Relaxed surfaces of Ca5Sn3O (I4/mcm)

Miller indices refer to the conventional cell with roughly a = 8.2 Å, c = 15.1 Å. A slab's termination, or an adsorbate's site, needn't be the most stable one. Unless it was free, the lattice is the bulk crystal's, which may come from another functional.

A (100) slab (30 Ca, 6 O and 18 Sn atoms), relaxed in r2SCAN:
54
Lattice="8.2102 0 0 0 15.0233 0 0 0 25.7017" pbc="T T F"
Sn 7.485 0 7.601
Sn 0.725 7.512 7.601
Ca 1.426 2.536 7.702
Ca 6.784 4.976 7.702
Ca 6.784 10.047 7.702
Ca 1.426 12.488 7.702
Ca 4.341 0 8.72
O 0 3.756 8.736
Ca 3.869 7.512 8.72
O 0 11.267 8.736
Sn 4.105 3.756 8.837
Sn 4.105 11.267 8.837
Sn 1.196 0 9.749
Sn 7.014 7.512 9.749
Ca 7.018 2.347 10.021
Ca 1.192 5.164 10.021
Ca 1.192 9.859 10.021
Ca 7.018 12.676 10.021
Ca 2.879 2.41 11.613
Ca 5.331 5.101 11.613
Ca 5.331 9.922 11.613
Ca 2.879 12.613 11.613
Sn 5.138 0 11.824
Sn 3.072 7.512 11.824
Ca 0 0 12.851
Sn 0 3.756 12.851
O 4.105 3.756 12.851
Ca 0 7.512 12.851
Sn 0 11.267 12.851
O 4.105 11.267 12.851
Sn 3.072 0 13.878
Sn 5.138 7.512 13.878
Ca 5.331 2.41 14.089
Ca 2.879 5.101 14.089
Ca 2.879 9.922 14.089
Ca 5.331 12.613 14.089
Ca 1.192 2.347 15.68
Ca 7.018 5.164 15.68
Ca 7.018 9.859 15.68
Ca 1.192 12.676 15.68
Sn 7.014 0 15.953
Sn 1.196 7.512 15.953
Sn 4.105 3.756 16.865
Sn 4.105 11.267 16.865
Ca 3.869 0 16.982
O 0 3.756 16.965
Ca 4.341 7.512 16.982
O 0 11.267 16.965
Ca 6.784 2.536 18
Ca 1.426 4.976 18
Ca 1.426 10.047 18
Ca 6.784 12.488 18
Sn 0.725 0 18.1
Sn 7.485 7.512 18.1

A (112) slab (30 Ca, 6 O and 18 Sn atoms), relaxed in r2SCAN:
54
Lattice="9.4936 0 0 0 11.611 0 0 0 28.8005" pbc="T T F"
O 4.482 3.015 7.736
Ca 0.251 0.033 7.992
Ca 2.436 3.206 8.165
Ca 5.49 1.232 8.352
Ca 5.648 4.681 8.424
Sn 8.48 2.894 8.528
Sn 7.623 10.017 9.591
Sn 7.664 7.184 9.676
Sn 2.857 11.524 9.784
Ca 4.707 8.696 9.93
Ca 1.159 8.569 10.045
Sn 3.07 5.861 10.062
Sn 6.845 2.863 10.916
Ca 0.14 4.647 11.216
Ca 0.095 1.178 11.36
Ca 3.334 2.849 11.532
Ca 5.892 11.604 12.01
O 1.202 2.91 12.088
Ca 5.969 5.753 12.13
O 1.128 8.698 12.197
Ca 8.48 8.711 12.686
Ca 2.216 6.956 13.04
Ca 2.225 10.454 12.976
Sn 5.044 8.722 13.227
Ca 1.192 2.91 14.302
Sn 8.915 0.008 14.4
Sn 4.168 1.427 14.4
Sn 4.168 4.324 14.4
Sn 8.915 5.789 14.4
Ca 7.144 2.91 14.498
Sn 3.293 8.722 15.574
Ca 6.121 6.956 15.761
Ca 6.112 10.454 15.825
Ca 9.351 8.711 16.114
O 7.209 8.698 16.603
O 7.134 2.91 16.712
Ca 2.368 5.753 16.671
Ca 2.444 11.604 16.791
Ca 5.002 2.849 17.268
Ca 8.241 1.178 17.441
Ca 8.197 4.647 17.585
Sn 1.492 2.863 17.885
Sn 5.267 5.861 18.738
Ca 7.178 8.569 18.755
Ca 3.63 8.696 18.87
Sn 5.48 11.524 19.016
Sn 0.673 7.184 19.125
Sn 0.714 10.017 19.21
Sn 9.35 2.894 20.272
Ca 2.847 1.232 20.449
Ca 2.689 4.681 20.377
Ca 5.901 3.206 20.635
Ca 8.086 0.033 20.809
O 3.855 3.015 21.065

A (001) slab (20 Ca, 4 O and 12 Sn atoms), relaxed in r2SCAN with the first 14 atoms held:
36
Lattice="8.2102 0 0 0 8.2102 0 0 0 27.6298" pbc="T T F"
Sn 0 0 11.266
O 4.105 0 11.266
O 0 4.105 11.266
Sn 4.105 4.105 11.266
Ca 2.869 1.236 12.608
Ca 6.974 2.869 12.608
Ca 1.236 5.341 12.608
Ca 5.341 6.974 12.608
Ca 0 0 15.022
Sn 5.129 1.024 15.022
Sn 1.024 3.081 15.022
Ca 4.105 4.105 15.022
Sn 7.186 5.129 15.022
Sn 3.081 7.186 15.022
Sn 3.157 0.948 7.439
Sn 7.262 3.157 7.439
Sn 0.948 5.053 7.439
Sn 5.053 7.262 7.439
Ca 0 0 7.633
Ca 4.105 4.105 7.633
Ca 5.353 1.248 9.964
Ca 1.248 2.857 9.964
Ca 6.962 5.353 9.964
Ca 2.857 6.962 9.964
Ca 2.877 1.228 17.31
Ca 6.982 2.877 17.31
Ca 1.228 5.333 17.31
Ca 5.333 6.982 17.31
O 4.105 0 18.862
O 0 4.105 18.862
Sn 0 0 18.967
Sn 4.105 4.105 18.967
Ca 5.399 1.294 19.937
Ca 1.294 2.811 19.937
Ca 6.916 5.399 19.937
Ca 2.811 6.916 19.937

A (111) slab (40 Ca, 8 O and 24 Sn atoms), relaxed in r2SCAN with the first 24 atoms held:
72
Lattice="11.611 0 0 -5.8055 16.106 0 0 0 25.8563" pbc="T T F"
Ca 2.903 0.575 11.367
Sn -1.455 5.96 11.574
Sn 7.26 5.96 11.574
Ca 0 14.013 11.574
Ca 5.805 14.013 11.574
Ca 2.903 11.346 11.782
Ca 8.708 3.079 12.335
Ca 1.155 8.212 12.444
Ca 4.65 8.212 12.444
Sn 0 1.411 12.928
Sn 5.805 1.411 12.928
Sn 2.903 5.438 12.925
O -2.903 9.464 12.928
O 2.903 9.464 12.928
Sn -2.903 13.489 12.931
Ca -1.155 10.716 13.412
Ca 6.961 10.716 13.412
Ca 2.903 15.848 13.522
Ca 8.708 7.582 14.074
Ca 0 4.914 14.282
Ca 5.805 4.914 14.282
Sn 1.455 12.967 14.282
Sn 4.351 12.967 14.282
Ca 2.903 2.246 14.49
O 2.97 11.897 7.673
Ca 2.663 1.951 8.253
Ca 1.185 12.932 8.27
Ca 4.743 12.944 8.277
Sn 9.039 6.756 8.482
Sn -0.327 4.9 8.599
Ca 3.066 10.015 8.589
Sn -1.46 15.263 8.703
Sn -4.364 15.163 8.758
Ca 0.137 8.022 9.029
Ca 8.172 3.932 9.075
Ca 5.886 7.346 9.061
Ca -2.887 12.417 9.758
Ca 10.432 0.984 9.887
Sn 2.757 6.404 9.946
Ca 6.92 0.765 10.015
O 8.591 2.169 10.162
Sn 5.861 10.454 10.168
O 2.87 2.529 10.261
Sn -0.007 10.774 10.316
Sn 2.944 14.437 10.452
Ca -2.886 8.955 10.841
Ca 4.605 3.75 10.925
Ca 1.142 3.668 11.067
Ca -1.142 15.259 14.79
Ca -4.605 15.178 14.931
Ca 2.886 9.972 15.015
Sn 8.667 4.491 15.404
Sn 0.007 8.154 15.54
O 2.935 0.292 15.595
O 8.826 0.653 15.694
Sn 5.75 8.473 15.689
Ca 10.497 2.057 15.842
Sn -2.757 12.523 15.91
Ca 6.984 1.837 15.969
Ca 2.887 6.511 16.098
Ca -0.137 10.906 16.828
Ca 5.725 11.581 16.796
Ca 3.439 14.996 16.781
Sn 4.364 3.765 17.098
Sn 1.46 3.664 17.153
Ca -3.066 8.913 17.267
Sn 0.327 14.027 17.257
Sn 2.572 12.172 17.374
Ca 3.142 0.87 17.603
Ca -1.185 5.996 17.586
Ca 6.868 5.984 17.579
O 8.641 7.03 18.183
